Relaxed structures from a DFT study of interstitial N at the coherent twin boundary on (10-11) in Ru (P63/mmc)

They can include metastable forms and reference structures, such as a clean host or a free molecule. Learned potentials proposed many of the starting structures, and made any amorphous part.

A guest at one site (NRu252), relaxed in r2SCAN:
253
Lattice="0 -9.7272 0 9.465 4.8636 0 0 0 37.0777" pbc="T T T"
Ru 0 -4.652 0.788
Ru 2.705 -4.653 0.788
Ru 5.41 -4.652 0.788
Ru 8.113 -4.652 0.789
Ru 1.353 0.212 0.791
Ru 4.057 0.212 0.791
Ru 6.762 0.211 0.789
Ru -0.001 -7.272 1.13
Ru 2.705 -7.272 1.131
Ru 1.353 -2.409 1.13
Ru 4.057 -2.409 1.13
Ru 6.761 -2.408 1.129
Ru 5.41 2.456 1.13
Ru 8.114 2.456 1.129
Ru 1.353 -5.777 2.837
Ru 4.057 -5.777 2.837
Ru 6.763 -5.778 2.838
Ru 0 -0.916 2.833
Ru 2.705 -0.918 2.833
Ru 5.41 -0.916 2.833
Ru 8.112 -0.915 2.838
Ru 1.352 -8.398 3.182
Ru 0 -3.538 3.181
Ru 2.705 -3.542 3.181
Ru 5.41 -3.538 3.181
Ru 8.11 -3.535 3.18
Ru 4.058 1.329 3.182
Ru 6.764 1.328 3.18
Ru 2.705 -6.908 4.896
Ru 5.419 -6.905 4.893
Ru 1.351 -2.056 4.896
Ru 4.059 -2.056 4.896
Ru 6.758 -2.054 4.902
Ru 9.456 -2.041 4.893
Ru 8.116 2.81 4.902
Ru 1.349 -4.668 5.222
Ru 4.061 -4.668 5.222
Ru 6.768 -4.667 5.223
Ru 9.463 -4.665 5.215
Ru 2.705 0.189 5.211
Ru 5.411 0.199 5.215
Ru 8.107 0.196 5.223
Ru 1.339 -8.035 6.91
Ru 2.705 -3.193 6.913
Ru 5.415 -3.197 6.932
Ru 8.116 -3.176 6.931
Ru 4.071 1.692 6.91
Ru 6.759 1.687 6.931
Ru 9.46 1.667 6.932
Ru 0.001 -5.763 7.326
Ru 2.705 -5.765 7.319
Ru 5.409 -5.763 7.326
Ru 1.327 -0.911 7.269
Ru 4.083 -0.911 7.269
Ru 6.766 -0.901 7.312
Ru 8.109 3.962 7.312
Ru 2.705 0.531 8.864
Ru 1.351 -6.936 9.207
Ru 4.059 -6.936 9.207
Ru 1.347 -4.317 9.215
Ru 4.062 -4.317 9.215
Ru 6.756 -4.307 9.209
Ru 9.437 -4.31 9.153
Ru 0.013 -2.066 9.216
Ru 2.705 -2.087 9.192
Ru 5.397 -2.066 9.216
Ru 8.108 -2.07 9.216
Ru 5.438 0.554 9.153
Ru 8.119 0.556 9.209
Ru 6.767 2.793 9.216
N 2.705 0.563 10.771
Ru 0 -5.739 11.109
Ru 2.705 -5.725 11.092
Ru 5.41 -5.739 11.109
Ru 1.326 -0.884 11.121
Ru 4.084 -0.884 11.121
Ru 6.746 -0.875 11.1
Ru 8.129 3.989 11.1
Ru 2.705 -3.166 11.498
Ru 5.414 -3.182 11.496
Ru 8.122 -3.156 11.508
Ru 6.753 1.708 11.508
Ru 9.461 1.682 11.496
Ru 1.288 -7.972 11.56
Ru 4.122 1.755 11.56
Ru 6.766 -4.65 13.204
Ru 9.446 -4.656 13.234
Ru 1.349 -4.642 13.203
Ru 4.061 -4.642 13.203
Ru 5.429 0.208 13.234
Ru 8.109 0.213 13.204
Ru 2.705 0.203 13.277
Ru 5.419 -6.888 13.544
Ru 1.344 -2.037 13.527
Ru 4.066 -2.037 13.527
Ru 6.762 -2.036 13.524
Ru 9.456 -2.024 13.544
Ru 8.113 2.828 13.524
Ru 2.705 -6.871 13.556
Ru 2.705 -3.513 15.246
Ru 1.353 -8.38 15.255
Ru 5.411 -3.52 15.25
Ru 8.11 -3.519 15.254
Ru 4.057 1.347 15.255
Ru 6.765 1.345 15.254
Ru 9.463 1.344 15.25
Ru 1.352 -5.756 15.599
Ru 4.058 -5.756 15.599
Ru 6.765 -5.759 15.6
Ru 2.705 -0.9 15.605
Ru 5.413 -0.901 15.604
Ru 8.11 -0.896 15.6
Ru 9.462 3.962 15.604
Ru 2.705 -7.255 17.306
Ru 1.353 -2.393 17.303
Ru 4.057 -2.393 17.303
Ru 6.761 -2.392 17.306
Ru 9.463 -2.391 17.308
Ru 5.412 2.473 17.308
Ru 8.114 2.471 17.306
Ru 2.705 -4.638 17.645
Ru 5.411 -4.637 17.646
Ru 8.114 -4.637 17.646
Ru 1.352 0.228 17.644
Ru 4.058 0.228 17.644
Ru 6.761 0.227 17.646
Ru 9.464 0.227 17.646
Ru 1.352 -6.128 19.356
Ru 4.058 -6.128 19.356
Ru 6.762 -6.129 19.357
Ru 0.002 -1.265 19.357
Ru 2.705 -1.264 19.355
Ru 5.408 -1.265 19.357
Ru 8.113 -1.265 19.357
Ru 0.001 -8.372 19.698
Ru 1.353 -3.51 19.696
Ru 4.057 -3.51 19.696
Ru 6.761 -3.51 19.697
Ru 2.705 1.355 19.697
Ru 5.409 1.355 19.698
Ru 8.114 1.354 19.697
Ru 0 -5.006 21.402
Ru 2.705 -5.006 21.401
Ru 5.409 -5.006 21.402
Ru 8.114 -5.006 21.402
Ru 1.353 -0.142 21.401
Ru 4.057 -0.142 21.401
Ru 6.761 -0.142 21.402
Ru 1.353 -7.247 21.747
Ru 4.057 -7.247 21.747
Ru 0.001 -2.384 21.748
Ru 2.705 -2.385 21.747
Ru 5.409 -2.384 21.748
Ru 8.113 -2.384 21.748
Ru 6.761 2.479 21.748
Ru 0.001 -8.735 23.466
Ru 1.353 -3.871 23.466
Ru 4.057 -3.871 23.466
Ru 6.762 -3.872 23.466
Ru 2.705 0.992 23.466
Ru 5.409 0.992 23.466
Ru 8.113 0.992 23.466
Ru 0.001 -6.118 23.787
Ru 2.705 -6.118 23.787
Ru 5.409 -6.118 23.787
Ru 1.353 -1.254 23.786
Ru 4.057 -1.254 23.786
Ru 6.761 -1.254 23.786
Ru 8.114 3.609 23.786
Ru 1.353 -7.609 25.483
Ru 4.057 -7.609 25.483
Ru 0.001 -2.746 25.483
Ru 2.705 -2.746 25.482
Ru 5.409 -2.746 25.483
Ru 8.113 -2.746 25.483
Ru 6.761 2.118 25.483
Ru 1.353 -5.032 25.872
Ru 4.057 -5.032 25.872
Ru 6.761 -5.032 25.873
Ru 0.001 -0.169 25.873
Ru 2.705 -0.169 25.872
Ru 5.409 -0.169 25.873
Ru 8.114 -0.168 25.873
Ru 1.353 -8.703 27.756
Ru 0.001 -6.463 27.756
Ru 2.705 -6.463 27.756
Ru 5.409 -6.463 27.756
Ru 0.001 -3.839 27.756
Ru 2.705 -3.839 27.756
Ru 5.409 -3.839 27.756
Ru 8.114 -3.839 27.756
Ru 1.353 -1.599 27.756
Ru 4.057 -1.599 27.756
Ru 6.761 -1.6 27.756
Ru 4.057 1.024 27.756
Ru 6.761 1.024 27.756
Ru 8.114 3.264 27.756
Ru 1.353 -5.035 29.64
Ru 4.057 -5.035 29.64
Ru 6.761 -5.035 29.64
Ru 0.001 -0.172 29.64
Ru 2.705 -0.172 29.64
Ru 5.409 -0.172 29.64
Ru 8.113 -0.172 29.64
Ru 1.353 -7.613 30.03
Ru 4.057 -7.613 30.03
Ru 2.705 -2.75 30.031
Ru 0.001 -2.75 30.03
Ru 5.409 -2.75 30.03
Ru 8.114 -2.75 30.03
Ru 6.761 2.114 30.03
Ru 0.001 -6.125 31.726
Ru 2.705 -6.124 31.726
Ru 5.409 -6.125 31.726
Ru 1.353 -1.261 31.727
Ru 4.057 -1.261 31.727
Ru 6.761 -1.261 31.727
Ru 8.113 3.603 31.727
Ru 0.001 -8.742 32.047
Ru 1.353 -3.879 32.046
Ru 4.057 -3.879 32.046
Ru 6.761 -3.879 32.047
Ru 2.705 0.985 32.047
Ru 5.409 0.985 32.047
Ru 8.114 0.985 32.047
Ru 1.353 -7.258 33.765
Ru 4.057 -7.258 33.765
Ru 0.001 -2.394 33.765
Ru 2.705 -2.394 33.765
Ru 5.409 -2.394 33.765
Ru 8.113 -2.394 33.765
Ru 6.762 2.47 33.765
Ru 0.001 -5.016 34.111
Ru 2.705 -5.017 34.112
Ru 5.409 -5.016 34.111
Ru 8.114 -5.016 34.111
Ru 1.353 -0.152 34.111
Ru 4.057 -0.152 34.111
Ru 6.761 -0.152 34.111
Ru 0.001 -8.385 35.815
Ru 1.353 -3.522 35.816
Ru 4.057 -3.522 35.816
Ru 6.761 -3.523 35.816
Ru 2.705 1.342 35.816
Ru 5.409 1.342 35.815
Ru 8.114 1.341 35.816
Ru 1.353 -6.142 36.156
Ru 4.057 -6.142 36.156
Ru 6.762 -6.142 36.156
Ru 0.001 -1.278 36.157
Ru 2.705 -1.278 36.157
Ru 5.409 -1.278 36.157
Ru 8.113 -1.278 36.156

A guest at one site (NRu252), relaxed in r2SCAN:
253
Lattice="0 -9.7272 0 9.465 4.8636 0 0 0 37.0777" pbc="T T T"
Ru 0 -4.651 0.789
Ru 2.705 -4.652 0.788
Ru 5.41 -4.651 0.789
Ru 8.114 -4.652 0.788
Ru 1.353 0.212 0.791
Ru 4.057 0.212 0.791
Ru 6.761 0.212 0.788
Ru 0 -7.271 1.13
Ru 2.705 -7.27 1.131
Ru 1.353 -2.408 1.13
Ru 4.057 -2.408 1.13
Ru 6.761 -2.407 1.13
Ru 5.41 2.457 1.13
Ru 8.113 2.456 1.13
Ru 1.352 -5.777 2.836
Ru 4.058 -5.777 2.836
Ru 6.763 -5.778 2.835
Ru 0.001 -0.915 2.835
Ru 2.705 -0.917 2.833
Ru 5.409 -0.915 2.835
Ru 8.112 -0.914 2.835
Ru 1.352 -8.398 3.183
Ru -0.001 -3.538 3.18
Ru 2.705 -3.542 3.178
Ru 5.411 -3.538 3.18
Ru 8.112 -3.533 3.18
Ru 4.057 1.329 3.183
Ru 6.763 1.33 3.18
Ru 2.705 -6.913 4.9
Ru 5.415 -6.909 4.899
Ru 1.351 -2.053 4.897
Ru 4.058 -2.053 4.897
Ru 6.762 -2.052 4.901
Ru 9.46 -2.045 4.899
Ru 8.113 2.812 4.901
Ru 0.001 -9.53 5.218
Ru 1.35 -4.669 5.223
Ru 4.06 -4.669 5.223
Ru 6.766 -4.666 5.219
Ru 2.705 0.194 5.217
Ru 5.409 0.197 5.218
Ru 8.109 0.198 5.219
Ru 1.348 -8.04 6.904
Ru 2.705 -3.193 6.915
Ru 5.418 -3.189 6.924
Ru 8.117 -3.181 6.929
Ru 4.061 1.687 6.904
Ru 6.758 1.683 6.929
Ru 9.457 1.675 6.924
Ru 0.002 -5.758 7.307
Ru 2.705 -5.761 7.309
Ru 5.408 -5.758 7.307
Ru 1.318 -0.922 7.271
Ru 4.092 -0.922 7.271
Ru 6.772 -0.898 7.319
Ru 8.103 3.965 7.319
Ru 2.705 0.412 8.977
Ru 1.317 -6.931 9.214
Ru 4.093 -6.931 9.214
Ru 1.344 -4.324 9.208
Ru 4.066 -4.324 9.208
Ru 6.764 -4.309 9.202
Ru 9.426 -4.345 9.169
Ru 0.002 -2.079 9.21
Ru 2.705 -2.091 9.202
Ru 5.408 -2.079 9.21
Ru 8.123 -2.072 9.215
Ru 5.449 0.519 9.169
Ru 8.111 0.554 9.202
Ru 6.752 2.791 9.215
N 2.705 -7.951 10.312
Ru 2.705 -5.665 11.111
Ru 5.435 -5.705 11.115
Ru 1.352 -0.894 11.103
Ru 4.058 -0.894 11.103
Ru 6.76 -0.878 11.102
Ru 9.44 -0.841 11.115
Ru 8.115 3.985 11.102
Ru 8.113 -3.155 11.509
Ru 0.007 -3.143 11.501
Ru 2.705 -3.145 11.497
Ru 5.403 -3.143 11.501
Ru 6.762 1.709 11.509
Ru 1.235 -8.014 11.594
Ru 4.175 1.713 11.594
Ru 9.45 -4.656 13.223
Ru 1.356 -4.646 13.209
Ru 4.054 -4.646 13.209
Ru 6.764 -4.646 13.207
Ru 2.705 0.206 13.219
Ru 5.425 0.208 13.223
Ru 8.111 0.217 13.207
Ru 5.42 -6.88 13.543
Ru 1.35 -2.025 13.52
Ru 4.06 -2.025 13.52
Ru 6.762 -2.036 13.527
Ru 9.455 -2.016 13.543
Ru 8.113 2.827 13.527
Ru 2.705 -6.88 13.563
Ru 2.705 -3.511 15.244
Ru 1.351 -8.383 15.257
Ru 0.001 -3.514 15.251
Ru 5.409 -3.514 15.251
Ru 8.11 -3.515 15.255
Ru 4.059 1.345 15.257
Ru 6.765 1.349 15.255
Ru 1.351 -5.757 15.598
Ru 4.059 -5.757 15.598
Ru 6.767 -5.756 15.603
Ru 0.001 -0.893 15.603
Ru 2.705 -0.89 15.597
Ru 5.409 -0.893 15.603
Ru 8.108 -0.892 15.603
Ru 2.705 -7.251 17.302
Ru 0 -7.25 17.304
Ru 1.353 -2.392 17.303
Ru 4.056 -2.392 17.303
Ru 6.76 -2.39 17.305
Ru 5.41 2.477 17.304
Ru 8.115 2.474 17.305
Ru -0.001 -4.633 17.645
Ru 2.705 -4.632 17.643
Ru 5.411 -4.633 17.645
Ru 8.114 -4.635 17.646
Ru 1.353 0.229 17.645
Ru 4.056 0.229 17.645
Ru 6.761 0.229 17.646
Ru 1.353 -6.125 19.354
Ru 4.057 -6.125 19.354
Ru 6.762 -6.126 19.356
Ru 0.002 -1.263 19.356
Ru 2.705 -1.263 19.356
Ru 5.408 -1.263 19.356
Ru 8.113 -1.262 19.356
Ru 0.001 -8.37 19.696
Ru 1.353 -3.507 19.696
Ru 4.057 -3.507 19.696
Ru 6.762 -3.507 19.697
Ru 2.705 1.356 19.695
Ru 5.409 1.357 19.696
Ru 8.113 1.357 19.697
Ru 0.001 -5.003 21.401
Ru 2.705 -5.003 21.401
Ru 5.409 -5.003 21.401
Ru 8.114 -5.003 21.401
Ru 1.353 -0.14 21.401
Ru 4.057 -0.14 21.401
Ru 6.761 -0.139 21.401
Ru 1.353 -7.245 21.747
Ru 4.057 -7.245 21.747
Ru 0.001 -2.382 21.747
Ru 2.705 -2.382 21.747
Ru 5.409 -2.382 21.747
Ru 8.113 -2.382 21.747
Ru 6.761 2.482 21.747
Ru 0.001 -8.733 23.465
Ru 1.353 -3.869 23.465
Ru 4.057 -3.869 23.465
Ru 6.761 -3.869 23.465
Ru 2.705 0.995 23.465
Ru 5.409 0.994 23.465
Ru 8.114 0.994 23.465
Ru 0.001 -6.116 23.786
Ru 2.705 -6.116 23.786
Ru 5.409 -6.116 23.786
Ru 1.353 -1.252 23.786
Ru 4.057 -1.252 23.786
Ru 6.761 -1.252 23.786
Ru 8.113 3.611 23.786
Ru 1.353 -7.607 25.483
Ru 4.057 -7.607 25.483
Ru 0.001 -2.743 25.482
Ru 2.705 -2.743 25.482
Ru 5.409 -2.743 25.482
Ru 8.113 -2.743 25.482
Ru 6.761 2.12 25.482
Ru 1.353 -5.03 25.871
Ru 4.057 -5.03 25.871
Ru 6.761 -5.03 25.872
Ru 0.001 -0.166 25.872
Ru 2.705 -0.166 25.872
Ru 5.409 -0.166 25.872
Ru 8.113 -0.166 25.872
Ru 1.353 -8.701 27.756
Ru 0.001 -6.461 27.755
Ru 2.705 -6.461 27.755
Ru 5.409 -6.461 27.755
Ru 0.001 -3.837 27.756
Ru 2.705 -3.837 27.756
Ru 5.409 -3.837 27.756
Ru 8.114 -3.837 27.756
Ru 1.353 -1.598 27.755
Ru 4.057 -1.598 27.755
Ru 6.761 -1.598 27.755
Ru 4.057 1.026 27.756
Ru 6.761 1.026 27.756
Ru 8.114 3.266 27.755
Ru 1.353 -5.033 29.639
Ru 4.057 -5.033 29.639
Ru 6.761 -5.034 29.639
Ru 0.001 -0.17 29.639
Ru 2.705 -0.17 29.639
Ru 5.409 -0.17 29.639
Ru 8.113 -0.17 29.639
Ru 1.353 -7.611 30.029
Ru 4.057 -7.611 30.029
Ru 0.001 -2.748 30.029
Ru 2.705 -2.748 30.03
Ru 5.409 -2.748 30.029
Ru 8.113 -2.748 30.03
Ru 6.761 2.116 30.03
Ru 0.001 -6.123 31.726
Ru 2.705 -6.123 31.726
Ru 5.409 -6.123 31.726
Ru 1.353 -1.259 31.726
Ru 4.057 -1.259 31.726
Ru 6.761 -1.259 31.726
Ru 8.113 3.604 31.726
Ru 0.001 -8.741 32.046
Ru 1.353 -3.877 32.046
Ru 4.057 -3.877 32.046
Ru 6.761 -3.877 32.046
Ru 2.705 0.987 32.046
Ru 5.409 0.987 32.046
Ru 8.114 0.986 32.046
Ru 1.353 -7.256 33.764
Ru 4.057 -7.256 33.764
Ru 0.001 -2.393 33.764
Ru 2.705 -2.393 33.764
Ru 5.409 -2.393 33.764
Ru 8.113 -2.393 33.764
Ru 6.762 2.471 33.764
Ru 0 -5.015 34.111
Ru 2.705 -5.015 34.111
Ru 5.409 -5.015 34.111
Ru 8.114 -5.014 34.111
Ru 1.353 -0.151 34.111
Ru 4.057 -0.151 34.111
Ru 6.761 -0.151 34.111
Ru 0.001 -8.384 35.815
Ru 1.352 -3.521 35.816
Ru 4.057 -3.521 35.816
Ru 6.761 -3.521 35.816
Ru 2.705 1.342 35.815
Ru 5.409 1.343 35.815
Ru 8.113 1.342 35.816
Ru 1.353 -6.141 36.156
Ru 4.057 -6.141 36.156
Ru 6.761 -6.141 36.156
Ru 0.001 -1.277 36.156
Ru 2.705 -1.277 36.156
Ru 5.409 -1.277 36.156
Ru 8.113 -1.277 36.156

A guest at one site (NRu252), relaxed in r2SCAN:
253
Lattice="0 -9.7272 0 9.465 4.8636 0 0 0 37.0777" pbc="T T T"
Ru 0.001 -4.636 0.786
Ru 2.705 -4.636 0.786
Ru 5.41 -4.636 0.786
Ru 8.114 -4.636 0.787
Ru 1.353 0.227 0.787
Ru 4.057 0.228 0.787
Ru 6.761 0.227 0.786
Ru 0.001 -7.254 1.129
Ru 2.705 -7.254 1.129
Ru 1.353 -2.393 1.127
Ru 4.057 -2.391 1.127
Ru 6.761 -2.392 1.127
Ru 5.41 2.472 1.127
Ru 8.114 2.472 1.127
Ru 1.353 -5.758 2.833
Ru 4.058 -5.759 2.829
Ru 6.762 -5.76 2.832
Ru 0.001 -0.896 2.832
Ru 2.705 -0.896 2.832
Ru 5.409 -0.896 2.832
Ru 8.113 -0.895 2.829
Ru 1.353 -8.382 3.179
Ru 0.002 -3.518 3.18
Ru 2.704 -3.518 3.18
Ru 5.407 -3.517 3.176
Ru 8.113 -3.513 3.178
Ru 6.764 1.346 3.176
Ru 4.058 1.35 3.178
Ru -0.001 -6.888 4.896
Ru 2.707 -6.888 4.896
Ru 5.419 -6.887 4.889
Ru 1.353 -2.028 4.898
Ru 4.057 -2.033 4.894
Ru 6.752 -2.024 4.889
Ru 8.114 2.83 4.894
Ru 1.353 -4.646 5.22
Ru 4.061 -4.646 5.216
Ru 6.764 -4.645 5.216
Ru 9.463 -4.647 5.214
Ru 2.708 0.217 5.214
Ru 5.407 0.219 5.216
Ru 8.11 0.217 5.216
Ru 1.353 -8.01 6.888
Ru 2.709 -3.157 6.925
Ru 5.41 -3.164 6.923
Ru 8.109 -3.147 6.906
Ru 4.062 1.717 6.906
Ru 6.76 1.7 6.923
Ru 9.462 1.707 6.925
Ru 2.71 -5.729 7.317
Ru 5.41 -5.743 7.3
Ru 1.353 -0.895 7.286
Ru 4.069 -0.88 7.299
Ru 6.761 -0.879 7.3
Ru 9.461 -0.866 7.317
Ru 8.102 3.983 7.299
Ru 9.316 -4.262 9.053
Ru 2.854 0.602 9.053
Ru 1.353 -6.903 9.188
Ru 4.084 -6.896 9.201
Ru 1.353 -4.308 9.195
Ru 4.037 -4.289 9.203
Ru 6.748 -4.304 9.216
Ru 0.004 -2.063 9.215
Ru 2.702 -2.063 9.215
Ru 5.404 -2.066 9.209
Ru 8.087 -2.033 9.201
Ru 5.422 0.559 9.216
Ru 8.133 0.575 9.203
Ru 6.766 2.797 9.209
N 1.353 0.437 10.209
Ru 2.718 -5.753 11.104
Ru 5.41 -5.737 11.104
Ru 4.061 -0.913 11.117
Ru 6.761 -0.873 11.104
Ru 9.453 -0.889 11.104
Ru 8.109 3.951 11.117
Ru 1.353 -1.123 11.274
Ru 2.736 -3.216 11.495
Ru 5.415 -3.167 11.498
Ru 8.106 -3.173 11.488
Ru 9.435 1.647 11.495
Ru 4.065 1.69 11.488
Ru 6.755 1.697 11.498
Ru 1.353 -7.915 11.558
Ru 1.353 -4.666 13.211
Ru 4.066 -4.664 13.21
Ru 6.764 -4.665 13.203
Ru 9.452 -4.676 13.231
Ru 2.719 0.188 13.231
Ru 5.407 0.199 13.203
Ru 8.105 0.2 13.21
Ru 2.722 -6.912 13.534
Ru 5.408 -6.914 13.521
Ru 4.063 -2.051 13.535
Ru 6.763 -2.05 13.521
Ru 9.449 -2.049 13.534
Ru 8.108 2.813 13.535
Ru 1.353 -2.071 13.609
Ru 1.353 -8.407 15.248
Ru 2.715 -3.545 15.257
Ru 5.412 -3.539 15.251
Ru 8.112 -3.538 15.251
Ru 4.059 1.325 15.251
Ru 6.759 1.324 15.251
Ru 9.456 1.319 15.257
Ru 1.353 -5.782 15.6
Ru 4.062 -5.785 15.603
Ru 6.761 -5.782 15.593
Ru 2.71 -0.917 15.603
Ru 5.41 -0.918 15.593
Ru 8.109 -0.922 15.603
Ru 9.461 3.946 15.603
Ru 2.707 -7.273 17.304
Ru 1.353 -2.414 17.306
Ru 4.059 -2.411 17.304
Ru 6.758 -2.41 17.304
Ru 9.464 -2.41 17.304
Ru 5.412 2.454 17.304
Ru 8.112 2.453 17.304
Ru 0 -4.658 17.646
Ru 2.706 -4.658 17.646
Ru 5.41 -4.655 17.644
Ru 8.111 -4.652 17.647
Ru 1.353 0.213 17.642
Ru 4.06 0.212 17.647
Ru 6.761 0.208 17.644
Ru 1.353 -6.145 19.356
Ru 4.057 -6.143 19.356
Ru 6.761 -6.143 19.356
Ru 0.002 -1.279 19.354
Ru 2.704 -1.279 19.354
Ru 5.41 -1.28 19.356
Ru 8.113 -1.28 19.356
Ru 0.001 -8.388 19.695
Ru 1.353 -3.525 19.697
Ru 4.058 -3.524 19.696
Ru 6.761 -3.524 19.696
Ru 2.705 1.339 19.695
Ru 5.41 1.339 19.696
Ru 8.113 1.339 19.696
Ru 0.001 -5.018 21.401
Ru 2.705 -5.018 21.401
Ru 5.41 -5.018 21.4
Ru 8.114 -5.018 21.4
Ru 1.353 -0.154 21.399
Ru 4.057 -0.154 21.4
Ru 6.761 -0.154 21.4
Ru 1.353 -7.259 21.747
Ru 4.057 -7.26 21.747
Ru 0.001 -2.396 21.746
Ru 2.705 -2.396 21.746
Ru 5.409 -2.396 21.747
Ru 8.114 -2.396 21.747
Ru 6.762 2.468 21.747
Ru 0.001 -8.744 23.465
Ru 1.353 -3.88 23.464
Ru 4.057 -3.88 23.464
Ru 6.762 -3.88 23.465
Ru 2.705 0.983 23.465
Ru 5.409 0.983 23.465
Ru 8.114 0.983 23.464
Ru 0.001 -6.126 23.784
Ru 2.705 -6.126 23.784
Ru 5.409 -6.126 23.785
Ru 1.353 -1.262 23.785
Ru 4.057 -1.262 23.785
Ru 6.761 -1.263 23.785
Ru 8.114 3.601 23.785
Ru 1.353 -7.615 25.481
Ru 4.057 -7.614 25.481
Ru 0.001 -2.751 25.481
Ru 2.705 -2.751 25.481
Ru 5.409 -2.751 25.481
Ru 8.114 -2.751 25.481
Ru 6.762 2.113 25.481
Ru 1.353 -5.036 25.871
Ru 4.057 -5.036 25.871
Ru 6.761 -5.037 25.871
Ru 0.001 -0.173 25.871
Ru 2.705 -0.173 25.871
Ru 5.409 -0.173 25.871
Ru 8.114 -0.173 25.871
Ru 1.353 -8.704 27.754
Ru 0.001 -6.464 27.756
Ru 2.705 -6.464 27.756
Ru 5.409 -6.464 27.756
Ru 0.001 -3.84 27.754
Ru 2.705 -3.84 27.754
Ru 5.41 -3.84 27.754
Ru 8.114 -3.84 27.754
Ru 1.353 -1.601 27.754
Ru 4.057 -1.6 27.755
Ru 6.762 -1.601 27.756
Ru 4.057 1.023 27.754
Ru 6.761 1.023 27.754
Ru 8.114 3.263 27.755
Ru 1.353 -5.032 29.638
Ru 4.057 -5.032 29.638
Ru 6.762 -5.032 29.638
Ru 0.001 -0.168 29.638
Ru 2.705 -0.168 29.638
Ru 5.409 -0.169 29.638
Ru 8.114 -0.169 29.638
Ru 1.353 -7.609 30.027
Ru 4.057 -7.609 30.027
Ru 0.001 -2.746 30.027
Ru 2.705 -2.746 30.027
Ru 5.409 -2.746 30.028
Ru 8.114 -2.746 30.027
Ru 6.762 2.118 30.028
Ru 0.001 -6.118 31.724
Ru 2.705 -6.118 31.724
Ru 5.409 -6.118 31.724
Ru 1.353 -1.255 31.724
Ru 4.057 -1.255 31.724
Ru 6.762 -1.254 31.724
Ru 8.114 3.609 31.724
Ru 0.001 -8.735 32.045
Ru 1.353 -3.871 32.045
Ru 4.057 -3.872 32.045
Ru 6.761 -3.872 32.045
Ru 2.705 0.992 32.045
Ru 5.409 0.992 32.045
Ru 8.114 0.992 32.045
Ru 1.353 -7.248 33.763
Ru 4.057 -7.248 33.762
Ru 0.001 -2.384 33.762
Ru 2.705 -2.384 33.762
Ru 5.409 -2.384 33.762
Ru 8.114 -2.384 33.762
Ru 6.762 2.48 33.762
Ru 0.001 -5.006 34.109
Ru 2.705 -5.006 34.109
Ru 5.409 -5.005 34.109
Ru 8.114 -5.005 34.109
Ru 1.353 -0.142 34.109
Ru 4.057 -0.142 34.109
Ru 6.762 -0.142 34.109
Ru 0.001 -8.372 35.813
Ru 1.353 -3.508 35.813
Ru 4.057 -3.509 35.813
Ru 6.761 -3.509 35.813
Ru 2.705 1.355 35.813
Ru 5.41 1.355 35.813
Ru 8.114 1.354 35.813
Ru 1.353 -6.127 36.153
Ru 4.057 -6.129 36.153
Ru 6.762 -6.128 36.154
Ru 0.001 -1.264 36.154
Ru 2.705 -1.264 36.154
Ru 5.409 -1.264 36.154
Ru 8.113 -1.265 36.153
